Relaxed structures from a DFT study of these cases:
- tricarbonyl(trimethylenemethane)ruthenium adsorbed on a full inhibitor layer of pivalic acid (bound by tBuCOOH + NH2* → C5H9O2* + NH3; 3.4 per nm²) on amorphous Si3N4 with 4.3 NH2 and 4.3 NH per nm²
- the reaction [C5H9O2]* + Ru(tmm)(CO)3 → [C5H9O2]Ru(tmm)(CO)2* + CO (Ru(tmm)(CO)3 = tricarbonyl(trimethylenemethane)ruthenium) at a full inhibitor layer of pivalic acid (bound by tBuCOOH + NH2* → C5H9O2* + NH3; 3.4 per nm²) on amorphous Si3N4 with 4.3 NH2 and 4.3 NH per nm²
- the reaction Ru(tmm)(CO)3 → Ru(tmm)(CO)2* + CO (Ru(tmm)(CO)3 = tricarbonyl(trimethylenemethane)ruthenium) at a full inhibitor layer of pivalic acid (bound by tBuCOOH + NH2* → C5H9O2* + NH3; 3.4 per nm²) on amorphous Si3N4 with 4.3 NH2 and 4.3 NH per nm²
- the reaction N-H* + Ru(tmm)(CO)3 → N-Ru(CO)3(tmm·H)* (Ru(tmm)(CO)3 = tricarbonyl(trimethylenemethane)ruthenium) at a full inhibitor layer of pivalic acid (bound by tBuCOOH + NH2* → C5H9O2* + NH3; 3.4 per nm²) on amorphous Si3N4 with 4.3 NH2 and 4.3 NH per nm²
- tricarbonyl(trimethylenemethane)ruthenium adsorbed on a full inhibitor layer of pivalic acid (bound by tBuCOOH + NH2* → C5H9O2* + NH3; 3.4 per nm²), less one molecule per cell, on amorphous Si3N4 with 4.3 NH2 and 4.3 NH per nm²
- the reaction [C5H9O2]* + Ru(tmm)(CO)3 → [C5H9O2]Ru(tmm)(CO)2* + CO (Ru(tmm)(CO)3 = tricarbonyl(trimethylenemethane)ruthenium) at a full inhibitor layer of pivalic acid (bound by tBuCOOH + NH2* → C5H9O2* + NH3; 3.4 per nm²), less one molecule per cell, on amorphous Si3N4 with 4.3 NH2 and 4.3 NH per nm²
- the reaction N-H* + Ru(tmm)(CO)3 → N-Ru(CO)3(tmm·H)* (Ru(tmm)(CO)3 = tricarbonyl(trimethylenemethane)ruthenium) at a full inhibitor layer of pivalic acid (bound by tBuCOOH + NH2* → C5H9O2* + NH3; 3.4 per nm²), less one molecule per cell, on amorphous Si3N4 with 4.3 NH2 and 4.3 NH per nm²
- the reaction Ru(tmm)(CO)3 → Ru(tmm)(CO)2* + CO (Ru(tmm)(CO)3 = tricarbonyl(trimethylenemethane)ruthenium) at a full inhibitor layer of pivalic acid (bound by tBuCOOH + NH2* → C5H9O2* + NH3; 3.4 per nm²), less one molecule per cell, on amorphous Si3N4 with 4.3 NH2 and 4.3 NH per nm²

They can include metastable forms and reference structures, such as a clean host or a free molecule. Learned potentials proposed many of the starting structures, and made any amorphous part.

A slab (C27H62N42O11RuSi31), relaxed in r2SCAN+rVV10 with the first 39 atoms held:
174
Lattice="10.7284 0 0 0.5929 10.8538 0 0 0 32.5" pbc="T T F"
H 2.188 4.547 6
H 5.754 2.33 6.18
H 10.494 4.261 6.169
H 3.997 7.335 6.398
H 6.981 8.052 6.418
H 3.483 2.948 6.589
H 6.258 10.457 6.727
H 5.228 4.859 6.786
Si 1.007 4.577 6.898
H 1.956 8.568 7.009
H 10.335 1.802 7.179
N 3.734 6.919 7.282
Si 5.192 1.868 7.478
N 3.711 2.662 7.536
N 8.811 6.255 7.483
H 2.967 10.382 7.474
N 5.474 0.144 7.553
H 8.732 0.884 7.606
H 11.187 8.916 7.608
N 0.959 6.191 7.706
Si 7.428 7.49 7.714
N 8.138 0.096 7.828
Si 4.791 5.75 7.882
Si 2.231 7.385 7.867
N 10.335 8.554 8.019
N 1.193 3.546 8.275
Si 10.277 6.88 8.401
N 3.258 10.443 8.433
Si 10.619 2.415 8.501
N 6.178 6.616 8.522
Si 6.697 0.455 8.707
N 6.376 2.136 8.839
Si 2.889 3.427 8.774
Si 9.291 9.658 8.783
Si 8.696 4.95 8.914
N 7.897 8.588 8.904
N 9.094 3.269 8.985
N 3.942 4.813 9.137
N 2.371 7.853 9.543
N 0.558 1.148 9.547
Si 2.276 0.804 9.61
Si 3.484 9.261 9.635
Si 7.49 3.032 9.837
N 9.786 5.975 9.79
N 7.274 4.743 9.893
N 3.08 2.281 10.015
N 4.987 8.642 10.01
Si 6.642 8.922 10.04
Si 6.42 6.2 10.216
N 7.115 10.534 10.338
N 9.66 10.554 10.282
Si 3.93 5.081 10.834
N 3.435 10.571 10.798
Si 10.541 0.275 10.874
Si 1.98 7.062 11.109
N 7.008 7.594 11.117
N 5.006 6.281 11.231
N 2.312 5.33 11.32
N 7.755 2.466 11.464
Si 10.024 5.759 11.452
Si 8.458 10.328 11.477
Si 3.661 2.455 11.642
Si 4.726 7.941 11.62
N 0.977 9.687 11.574
N 4.656 3.797 11.662
N 0.398 7.042 11.749
N 10.508 4.106 11.765
N 3.055 8.008 12.112
N 4.755 1.26 12.19
N 10.498 1.369 12.242
Si 4.388 10.706 12.247
Si 9.423 2.769 12.27
Si 1.412 4.23 12.341
N 8.992 8.839 12.254
Si 10.66 8.573 12.394
Si 6.465 1.685 12.504
N 8.729 6.046 12.544
Si 7.942 7.534 12.529
N 2.217 2.709 12.611
H 4.969 4.103 12.578
N 5.29 9.285 12.591
Si 2.157 9.364 12.803
N 7.441 0.353 12.869
Si 1.276 1.366 13.202
H 8.53 5.297 13.206
N 2.947 10.83 13.291
H 5.469 9.149 13.575
H 7.979 10.673 13.726
N 0.889 8.799 13.833
O 6.28 2.633 13.897
N 9.036 3.28 13.862
O 1.112 4.805 13.91
O 7.082 7.648 13.982
H 8.463 2.676 14.431
H 9.865 3.535 14.387
O 2.911 6.024 14.462
H 1.036 8.068 14.511
C 1.829 5.57 14.747
O 0.672 1.551 14.752
C 5.889 2.007 15.038
H 4.976 4.6 14.969
O 5.725 0.81 15.089
H 4.652 7.948 15.122
C 7.463 8.383 15.069
O 8.503 8.993 15.101
H 9.851 5.644 15.236
H 3.725 3.469 15.505
H 4.951 9.677 15.522
H 7.376 4.26 15.634
H 10.354 7.306 15.558
C 4.644 3.977 15.8
C 1.372 1.322 15.886
C 10.416 6.279 15.919
C 5.053 8.644 15.863
H 9.358 0.668 15.967
O 2.564 1.487 15.953
H 6.192 6.182 15.988
H 0.926 9.722 16.027
C 1.128 5.776 16.094
C 5.712 2.958 16.203
C 6.499 8.309 16.247
H 0.443 3.717 16.261
H 2.093 7.695 16.417
C 7.045 3.658 16.479
H 4.428 4.635 16.644
H 7.816 2.922 16.71
H 9.632 2.202 16.815
C 1.066 4.424 16.811
C 6.551 6.866 16.751
H 4.437 8.54 16.76
C 9.774 1.122 16.868
H 2.053 3.981 16.946
H 9.925 6.259 16.894
C 1.944 6.75 16.936
C 0.524 0.783 17.032
H 7.568 6.58 17.03
C 1.294 10.113 16.976
H 6.981 10.287 16.972
H 2.347 9.849 17.093
H 2.93 6.343 17.163
H 4.389 1.601 17.266
C 6.988 9.262 17.335
C 5.292 2.18 17.447
H 6.936 4.304 17.351
H 5.911 6.769 17.631
H 9.214 0.748 17.729
H 8 9.009 17.652
H 6.085 1.497 17.762
H 0.621 4.58 17.797
H 0.723 9.653 17.787
H 1.421 6.952 17.873
H 6.321 9.19 18.198
H 5.104 2.887 18.26
C 1.067 1.299 18.366
H 2.128 1.07 18.464
H 0.941 2.378 18.465
H 9.441 3.498 18.888
H 0.526 0.819 19.184
H 7.798 2.738 19.192
O 9.428 7.229 19.267
C 8.647 3.279 19.591
O 5.218 5.28 19.832
C 8.886 6.412 19.859
C 6.288 5.207 20.232
H 10.824 4.241 20.798
Ru 8.076 5.019 20.885
C 8.964 3.138 20.977
H 6.971 2.452 21.485
C 9.995 4.006 21.455
C 7.833 3.003 21.841
H 10.206 4.032 22.517
C 7.85 6.048 22.482
H 7.99 3.005 22.912
O 7.727 6.634 23.457

A slab (C27H62N42O11RuSi31), relaxed in r2SCAN+rVV10 with the first 39 atoms held:
174
Lattice="10.7284 0 0 0.5929 10.8538 0 0 0 32.5" pbc="T T F"
H 2.188 4.547 6
H 5.754 2.33 6.18
H 10.494 4.261 6.169
H 3.997 7.335 6.398
H 6.981 8.052 6.418
H 3.483 2.948 6.589
H 6.258 10.457 6.727
H 5.228 4.859 6.786
Si 1.007 4.577 6.898
H 1.956 8.568 7.009
H 10.335 1.802 7.179
N 3.734 6.919 7.282
Si 5.192 1.868 7.478
N 3.711 2.662 7.536
N 8.811 6.255 7.483
H 2.967 10.382 7.474
N 5.474 0.144 7.553
H 8.732 0.884 7.606
H 11.187 8.916 7.608
N 0.959 6.191 7.706
Si 7.428 7.49 7.714
N 8.138 0.096 7.828
Si 4.791 5.75 7.882
Si 2.231 7.385 7.867
N 10.335 8.554 8.019
N 1.193 3.546 8.275
Si 10.277 6.88 8.401
N 3.258 10.443 8.433
Si 10.619 2.415 8.501
N 6.178 6.616 8.522
Si 6.697 0.455 8.707
N 6.376 2.136 8.839
Si 2.889 3.427 8.774
Si 9.291 9.658 8.783
Si 8.696 4.95 8.914
N 7.897 8.588 8.904
N 9.094 3.269 8.985
N 3.942 4.813 9.137
N 2.371 7.853 9.543
N 0.559 1.149 9.548
Si 2.277 0.804 9.611
Si 3.484 9.261 9.635
Si 7.489 3.032 9.839
N 9.786 5.975 9.789
N 7.274 4.743 9.893
N 3.081 2.282 10.016
N 4.986 8.642 10.01
Si 6.641 8.923 10.038
Si 6.42 6.2 10.216
N 7.115 10.534 10.337
N 9.66 10.556 10.281
Si 3.931 5.08 10.835
N 3.436 10.571 10.798
Si 10.54 0.278 10.874
Si 1.982 7.061 11.108
N 7.006 7.595 11.115
N 5.005 6.281 11.23
N 2.312 5.33 11.32
N 7.752 2.469 11.469
Si 10.026 5.758 11.451
Si 8.459 10.326 11.475
Si 3.662 2.456 11.643
Si 4.728 7.941 11.62
N 0.977 9.689 11.573
N 4.657 3.798 11.664
N 0.399 7.042 11.747
N 10.508 4.105 11.764
N 3.056 8.009 12.112
N 4.755 1.261 12.193
N 10.496 1.371 12.242
N 8.994 8.837 12.249
Si 4.388 10.706 12.248
Si 9.421 2.772 12.273
Si 1.411 4.23 12.342
Si 10.662 8.573 12.391
Si 6.466 1.682 12.51
N 8.731 6.045 12.542
Si 7.944 7.532 12.523
N 2.217 2.71 12.612
H 4.965 4.106 12.581
N 5.289 9.286 12.591
Si 2.158 9.365 12.8
N 7.443 0.349 12.867
Si 1.275 1.368 13.203
H 8.535 5.298 13.206
N 2.946 10.831 13.29
H 5.474 9.153 13.575
H 7.985 10.668 13.724
N 0.891 8.797 13.83
O 6.283 2.611 13.917
N 9.031 3.288 13.863
O 1.108 4.809 13.908
O 7.081 7.646 13.973
H 8.439 2.699 14.428
H 9.859 3.531 14.395
O 2.924 5.998 14.465
H 1.044 8.061 14.501
O 0.667 1.556 14.749
C 1.836 5.559 14.749
C 5.89 1.968 15.049
H 4.961 4.548 14.999
O 5.73 0.77 15.083
H 4.649 7.959 15.126
C 7.463 8.375 15.062
O 8.497 8.995 15.093
H 9.848 5.652 15.27
H 3.71 3.408 15.512
H 10.384 7.313 15.543
H 4.97 9.677 15.553
H 7.37 4.207 15.702
C 4.624 3.917 15.821
H 9.34 0.689 15.906
C 1.348 1.305 15.89
H 6.152 6.164 15.935
C 10.435 6.294 15.929
C 5.062 8.638 15.876
O 2.542 1.447 15.973
H 0.901 9.706 16.016
C 1.14 5.769 16.098
C 5.693 2.901 16.227
H 0.438 3.715 16.245
C 6.507 8.278 16.243
H 2.12 7.679 16.429
C 7.014 3.608 16.54
H 4.395 4.567 16.668
C 6.549 6.821 16.704
C 9.733 1.111 16.832
H 9.594 2.193 16.817
H 7.778 2.88 16.81
C 1.057 4.414 16.809
H 4.451 8.523 16.775
H 9.959 6.307 16.912
H 7.567 6.51 16.942
C 1.972 6.729 16.94
C 0.478 0.77 17.021
H 2.038 3.965 16.958
C 1.25 10.1 16.971
H 7.019 10.231 17.017
H 2.301 9.837 17.107
H 4.374 1.507 17.247
H 2.957 6.313 17.151
H 6.866 4.266 17.399
C 7.015 9.195 17.352
C 5.262 2.098 17.453
H 5.934 6.712 17.601
H 9.153 0.709 17.666
H 8.027 8.924 17.653
H 6.064 1.433 17.779
H 0.594 4.566 17.787
H 0.665 9.641 17.772
H 1.462 6.923 17.887
H 6.354 9.109 18.219
H 5.043 2.791 18.269
C 0.993 1.289 18.365
H 2.059 1.089 18.474
H 0.832 2.362 18.471
H 0.455 0.785 19.171
O 9.028 6.806 19.334
O 4.565 5.287 19.459
O 8.143 2.283 19.691
C 8.325 6.092 19.887
C 5.58 5.143 19.97
C 7.784 3.284 20.111
Ru 7.222 4.923 20.924
C 6.755 6.375 22.567
H 7.43 7.221 22.61
C 8.596 4.818 22.691
H 9.313 5.628 22.737
H 5.701 6.602 22.662
C 6.325 4.007 22.762
H 8.984 3.827 22.886
H 5.261 4.18 22.864
H 6.664 2.998 22.957
C 7.226 5.094 22.996

A slab (C20H56N42O8Si31), relaxed in r2SCAN+rVV10 with the first 39 atoms held:
157
Lattice="10.7284 0 0 0.5929 10.8538 0 0 0 27.5" pbc="T T F"
H 2.188 4.547 6
H 5.754 2.33 6.18
H 10.494 4.261 6.169
H 3.997 7.335 6.398
H 6.981 8.052 6.417
H 3.483 2.948 6.589
H 6.258 10.457 6.727
H 5.228 4.859 6.786
Si 1.007 4.577 6.898
H 1.956 8.568 7.009
H 10.335 1.802 7.178
N 3.734 6.919 7.282
Si 5.192 1.868 7.478
N 3.711 2.662 7.536
N 8.811 6.255 7.483
H 2.967 10.382 7.474
N 5.474 0.144 7.553
H 8.732 0.884 7.605
H 11.187 8.916 7.608
N 0.959 6.191 7.706
Si 7.428 7.49 7.714
N 8.138 0.096 7.828
Si 4.791 5.75 7.882
Si 2.231 7.385 7.867
N 10.335 8.554 8.019
N 1.193 3.546 8.275
Si 10.277 6.88 8.401
N 3.258 10.443 8.433
Si 10.619 2.415 8.501
N 6.178 6.616 8.522
Si 6.697 0.455 8.707
N 6.376 2.136 8.839
Si 2.889 3.427 8.774
Si 9.291 9.658 8.783
Si 8.696 4.95 8.914
N 7.897 8.588 8.904
N 9.094 3.269 8.985
N 3.942 4.813 9.137
N 2.371 7.853 9.543
N 0.556 1.147 9.549
Si 2.275 0.805 9.611
Si 3.483 9.261 9.637
Si 7.487 3.033 9.841
N 9.788 5.974 9.788
N 7.274 4.743 9.892
N 3.081 2.282 10.016
N 4.985 8.643 10.011
Si 6.64 8.922 10.037
Si 6.419 6.2 10.214
N 7.116 10.533 10.336
N 9.663 10.545 10.285
Si 3.931 5.084 10.835
N 3.431 10.571 10.801
Si 10.539 0.278 10.88
Si 1.981 7.067 11.111
N 7.011 7.593 11.108
N 5.005 6.285 11.229
N 2.313 5.336 11.32
N 7.749 2.471 11.473
Si 10.031 5.759 11.45
Si 8.458 10.315 11.475
Si 3.664 2.46 11.643
Si 4.727 7.944 11.623
N 0.973 9.692 11.59
N 4.658 3.803 11.669
N 0.397 7.049 11.748
N 10.518 4.107 11.762
N 3.055 8.01 12.12
N 4.756 1.263 12.192
N 10.496 1.378 12.242
Si 4.387 10.709 12.25
Si 9.423 2.78 12.273
Si 1.416 4.236 12.346
N 8.983 8.834 12.275
Si 10.657 8.572 12.409
Si 6.468 1.676 12.512
N 8.734 6.037 12.537
Si 7.938 7.516 12.521
N 2.223 2.716 12.615
H 4.941 4.118 12.592
N 5.29 9.291 12.588
Si 2.156 9.366 12.813
N 7.45 0.345 12.863
Si 1.278 1.377 13.203
H 8.546 5.286 13.201
N 2.946 10.838 13.295
H 5.502 9.16 13.566
H 7.955 10.659 13.712
N 9.016 3.322 13.848
N 0.891 8.798 13.846
O 1.11 4.826 13.908
O 7.011 7.594 13.936
O 6.296 2.554 13.96
H 8.357 2.79 14.393
H 9.826 3.551 14.411
O 3.017 5.852 14.484
H 1.022 8.06 14.52
O 0.677 1.59 14.739
C 1.902 5.482 14.771
O 5.742 0.66 15.045
C 5.925 1.857 15.068
H 4.634 7.885 15.106
C 7.472 8.156 15.086
H 4.948 4.403 15.152
O 8.599 8.578 15.178
H 9.965 5.814 15.29
H 10.19 10.587 15.362
H 5.028 9.592 15.517
H 3.745 3.207 15.654
H 7.392 4.098 15.813
H 10.61 7.377 15.792
C 1.224 1.177 15.906
C 5.066 8.554 15.854
H 9.165 1.339 15.959
C 4.653 3.732 15.956
H 6.074 6.026 15.96
C 10.586 6.317 16.034
C 1.247 5.676 16.143
C 9.572 0.369 16.246
O 2.393 1.317 16.156
H 0.345 3.699 16.236
C 6.485 8.136 16.246
H 1.527 9.429 16.241
C 5.755 2.726 16.296
H 2.367 7.491 16.539
C 7.068 3.444 16.623
C 6.464 6.684 16.733
H 4.436 8.487 16.744
H 7.861 2.725 16.842
C 1.069 4.298 16.789
H 4.431 4.335 16.839
C 0.23 0.521 16.862
H 2.001 3.739 16.85
H 10.088 6.233 17.005
H 7.464 6.35 17.013
C 2.162 6.533 17.012
H 7.092 10.069 16.991
H 9.491 10.762 16.971
H 3.119 6.041 17.181
C 1.407 9.989 17.167
H 4.459 1.275 17.265
C 7.016 9.045 17.35
C 5.347 1.863 17.487
H 6.922 4.054 17.516
H 5.815 6.606 17.609
H 8.001 8.719 17.686
H 2.379 10.072 17.656
H 6.155 1.189 17.773
H 0.687 4.439 17.803
H 0.722 9.439 17.816
H 10.376 2.282 18.016
H 1.685 6.719 17.977
C 0.163 1.332 18.162
H 6.328 9.022 18.198
H 5.133 2.515 18.338
H 1.163 1.53 18.55
H 10.335 0.759 18.907

A slab (C20H56N42O8Si31), relaxed in r2SCAN+rVV10 with the first 39 atoms held:
157
Lattice="10.7284 0 0 0.5929 10.8538 0 0 0 27.5" pbc="T T F"
H 2.188 4.547 6
H 5.754 2.33 6.18
H 10.494 4.261 6.169
H 3.997 7.335 6.398
H 6.981 8.052 6.417
H 3.483 2.948 6.589
H 6.258 10.457 6.727
H 5.228 4.859 6.786
Si 1.007 4.577 6.898
H 1.956 8.568 7.009
H 10.335 1.802 7.178
N 3.734 6.919 7.282
Si 5.192 1.868 7.478
N 3.711 2.662 7.536
N 8.811 6.255 7.483
H 2.967 10.382 7.474
N 5.474 0.144 7.553
H 8.732 0.884 7.605
H 11.187 8.916 7.608
N 0.959 6.191 7.706
Si 7.428 7.49 7.714
N 8.138 0.096 7.828
Si 4.791 5.75 7.882
Si 2.231 7.385 7.867
N 10.335 8.554 8.019
N 1.193 3.546 8.275
Si 10.277 6.88 8.401
N 3.258 10.443 8.433
Si 10.619 2.415 8.501
N 6.178 6.616 8.522
Si 6.697 0.455 8.707
N 6.376 2.136 8.839
Si 2.889 3.427 8.774
Si 9.291 9.658 8.783
Si 8.696 4.95 8.914
N 7.897 8.588 8.904
N 9.094 3.269 8.985
N 3.942 4.813 9.137
N 2.371 7.853 9.543
N 0.554 1.145 9.547
Si 2.272 0.803 9.612
Si 3.483 9.261 9.64
Si 7.491 3.032 9.831
N 9.788 5.974 9.786
N 7.274 4.743 9.892
N 3.075 2.28 10.014
N 4.988 8.648 10.026
Si 6.645 8.923 10.041
Si 6.422 6.201 10.217
N 7.118 10.533 10.34
N 9.661 10.544 10.286
Si 3.932 5.079 10.835
N 3.43 10.57 10.803
Si 10.539 0.275 10.877
Si 1.985 7.06 11.112
N 7.011 7.596 11.118
N 5.008 6.28 11.235
N 2.316 5.328 11.334
N 7.759 2.456 11.449
Si 10.031 5.752 11.445
Si 8.461 10.326 11.484
Si 3.66 2.451 11.638
N 4.658 3.79 11.649
Si 4.73 7.94 11.631
N 0.975 9.689 11.583
N 10.513 4.097 11.746
N 0.4 7.038 11.748
N 3.057 8.01 12.113
N 4.754 1.255 12.18
N 10.495 1.37 12.243
Si 9.418 2.77 12.261
Si 1.408 4.22 12.344
N 8.995 8.838 12.274
Si 4.385 10.705 12.254
Si 10.665 8.568 12.397
Si 6.467 1.683 12.486
N 8.734 6.036 12.53
Si 7.951 7.525 12.524
N 2.218 2.701 12.615
H 5.007 4.085 12.555
N 5.284 9.281 12.621
Si 2.157 9.362 12.807
N 7.441 0.356 12.87
Si 1.27 1.363 13.214
H 8.534 5.281 13.185
N 2.945 10.829 13.3
H 5.429 9.152 13.614
H 7.957 10.664 13.722
O 6.28 2.678 13.846
N 9.014 3.312 13.838
N 0.894 8.784 13.839
O 1.072 4.751 13.923
O 7.097 7.589 13.975
H 8.39 2.753 14.398
H 9.839 3.54 14.379
O 2.732 6.135 14.501
H 1.076 8.024 14.477
O 0.643 1.558 14.747
H 4.525 4.417 14.795
C 1.704 5.566 14.777
O 5.663 0.865 15.009
C 5.837 2.059 14.972
H 4.542 7.76 15.149
C 7.335 8.354 15.075
O 8.239 9.151 15.135
H 9.715 5.704 15.195
H 5.487 6.299 15.383
H 3.486 3.14 15.46
H 6.983 4.527 15.454
H 9.203 0.47 15.562
H 10.306 7.332 15.566
C 4.32 3.809 15.675
C 5.198 7.237 15.847
C 1.17 1.192 15.939
C 10.298 6.294 15.904
H 0.798 9.556 16.045
C 5.553 3.009 16.111
C 0.972 5.707 16.113
O 2.351 1.244 16.169
H 10.888 3.684 16.171
C 6.395 8.081 16.245
H 5.225 9.928 16.189
C 6.731 3.953 16.347
H 9.24 2.013 16.441
C 9.431 0.941 16.519
H 4.032 4.49 16.479
H 2.045 7.546 16.571
H 7.62 3.406 16.671
H 4.603 7.014 16.733
C 0.808 4.33 16.761
C 0.143 0.676 16.946
H 1.763 3.822 16.901
H 9.787 6.277 16.868
H 7.655 6.425 16.914
C 5.911 9.4 16.851
C 1.78 6.603 17.046
C 0.975 10.013 17.018
H 6.461 4.646 17.145
H 6.747 10.066 17.061
H 4.429 1.529 17.232
H 8.748 0.529 17.267
C 7.254 7.361 17.297
H 1.998 9.803 17.338
C 5.26 2.215 17.38
H 2.705 6.113 17.35
H 8.084 7.998 17.606
H 6.137 1.642 17.689
H 0.348 4.468 17.742
H 11.009 9.576 17.74
H 5.387 9.179 17.784
H 1.195 6.816 17.943
H 5.004 2.91 18.184
H 6.636 7.14 18.171
C 0.428 1.28 18.324
H 0.183 2.341 18.358
H 1.479 1.157 18.59
H 10.546 0.769 19.072

A slab (C27H62N42O11RuSi31), relaxed in r2SCAN+rVV10 with the first 39 atoms held:
174
Lattice="10.7284 0 0 0.5929 10.8538 0 0 0 32.5" pbc="T T F"
H 2.188 4.547 6
H 5.754 2.33 6.18
H 10.494 4.261 6.169
H 3.997 7.335 6.398
H 6.981 8.052 6.418
H 3.483 2.948 6.589
H 6.258 10.457 6.727
H 5.228 4.859 6.786
Si 1.007 4.577 6.898
H 1.956 8.568 7.009
H 10.335 1.802 7.179
N 3.734 6.919 7.282
Si 5.192 1.868 7.478
N 3.711 2.662 7.536
N 8.811 6.255 7.483
H 2.967 10.382 7.474
N 5.474 0.144 7.553
H 8.732 0.884 7.606
H 11.187 8.916 7.608
N 0.959 6.191 7.706
Si 7.428 7.49 7.714
N 8.138 0.096 7.828
Si 4.791 5.75 7.882
Si 2.231 7.385 7.867
N 10.335 8.554 8.019
N 1.193 3.546 8.275
Si 10.277 6.88 8.401
N 3.258 10.443 8.433
Si 10.619 2.415 8.501
N 6.178 6.616 8.522
Si 6.697 0.455 8.707
N 6.376 2.136 8.839
Si 2.889 3.427 8.774
Si 9.291 9.658 8.783
Si 8.696 4.95 8.914
N 7.897 8.588 8.904
N 9.094 3.269 8.985
N 3.942 4.813 9.137
N 2.371 7.853 9.543
Si 2.26 0.799 9.616
N 0.542 1.15 9.57
Si 3.481 9.26 9.638
Si 7.499 3.029 9.821
N 9.79 5.973 9.784
N 7.276 4.739 9.894
N 3.061 2.278 10.014
N 4.985 8.644 10.014
Si 6.641 8.921 10.038
Si 6.425 6.198 10.215
N 7.119 10.532 10.337
N 9.666 10.535 10.299
Si 3.933 5.078 10.834
N 3.415 10.564 10.805
Si 10.535 0.28 10.913
Si 1.986 7.058 11.116
N 7.014 7.594 11.113
N 5.012 6.276 11.233
N 2.322 5.326 11.346
N 7.78 2.428 11.422
Si 10.036 5.753 11.443
Si 8.457 10.303 11.487
Si 3.652 2.448 11.633
N 4.661 3.778 11.622
Si 4.731 7.937 11.623
N 0.971 9.693 11.617
N 10.527 4.094 11.734
N 0.402 7.039 11.748
N 3.061 8.004 12.115
N 4.747 1.247 12.16
Si 4.381 10.696 12.246
N 10.499 1.373 12.303
Si 9.425 2.783 12.261
N 8.99 8.831 12.297
Si 6.461 1.665 12.423
Si 1.412 4.218 12.358
Si 10.664 8.558 12.423
H 5.06 4.064 12.508
N 8.738 6.035 12.526
Si 7.942 7.512 12.53
N 2.227 2.698 12.637
N 5.29 9.282 12.594
Si 2.164 9.35 12.825
N 7.399 0.336 12.861
H 8.55 5.262 13.17
Si 1.294 1.359 13.275
N 2.959 10.817 13.318
H 5.465 9.133 13.579
O 6.3 2.728 13.714
H 7.904 10.685 13.73
N 8.976 3.415 13.791
O 1.057 4.733 13.937
N 0.912 8.759 13.856
O 7.023 7.603 13.951
H 8.21 3.033 14.317
H 4.699 4.798 14.303
H 9.759 3.66 14.384
H 1.089 8 14.496
O 2.725 6.084 14.566
H 6.41 5.049 14.703
H 10.032 10.666 14.658
C 1.703 5.497 14.835
O 0.84 1.597 14.858
C 5.724 2.302 14.858
O 5.503 1.132 15.069
H 9.023 1.472 15.082
C 5.434 4.778 15.108
H 4.787 7.469 15.127
C 7.493 8.171 15.097
O 8.635 8.548 15.187
H 9.74 5.728 15.256
C 9.166 0.473 15.478
H 4.764 9.216 15.468
H 3.304 3.276 15.659
H 10.432 7.294 15.662
C 5.445 3.432 15.817
H 5.117 5.542 15.813
H 8.224 0.121 15.899
C 5.047 8.232 15.858
C 10.355 6.26 15.985
C 0.84 0.995 16.071
H 10.795 3.622 16.111
C 0.987 5.585 16.183
H 0.518 9.256 16.163
C 6.521 8.229 16.27
C 4.074 3.175 16.427
H 7.518 3.664 16.464
C 10.225 0.469 16.562
H 7.011 6.096 16.58
H 6.53 10.39 16.573
O 1.853 0.948 16.744
H 4.429 8.071 16.744
H 3.993 2.172 16.831
C 0.723 4.196 16.764
H 2.019 7.411 16.753
C 6.549 3.38 16.886
H 1.63 3.62 16.922
H 9.828 6.263 16.941
C 11.058 9.883 17.03
C 1.838 6.409 17.146
C 6.895 7.014 17.148
C 6.791 9.478 17.107
H 3.88 3.899 17.221
H 6.631 2.384 17.318
H 2.807 5.939 17.321
H 9.44 2.337 17.367
H 7.835 9.528 17.416
H 10.165 9.506 17.533
C 9.751 1.356 17.726
H 6.315 4.082 17.689
H 10.955 4.313 17.729
H 7.836 7.216 17.661
H 1.179 9.823 17.704
H 6.117 6.86 17.9
H 6.172 9.426 18.004
H 1.322 6.497 18.104
H 8.881 0.882 18.189
H 10.521 1.483 18.486
C 4.357 0.925 18.822
H 2.57 8.695 18.854
O 5.497 1.058 18.954
Ru 2.523 0.679 19.104
C 2.205 2.501 19.446
C 3.204 9.301 19.491
H 4.205 8.921 19.658
H 0.607 10.127 19.672
O 2.063 3.59 19.796
C 1.332 10.675 20.257
C 2.607 10.101 20.511
H 0.334 0.512 20.986
C 2.935 0.164 21.134
H 4.548 10.693 21.308
H 2.548 0.87 21.859
O 0.287 5.137 24.234
C 10.026 5.114 24.771
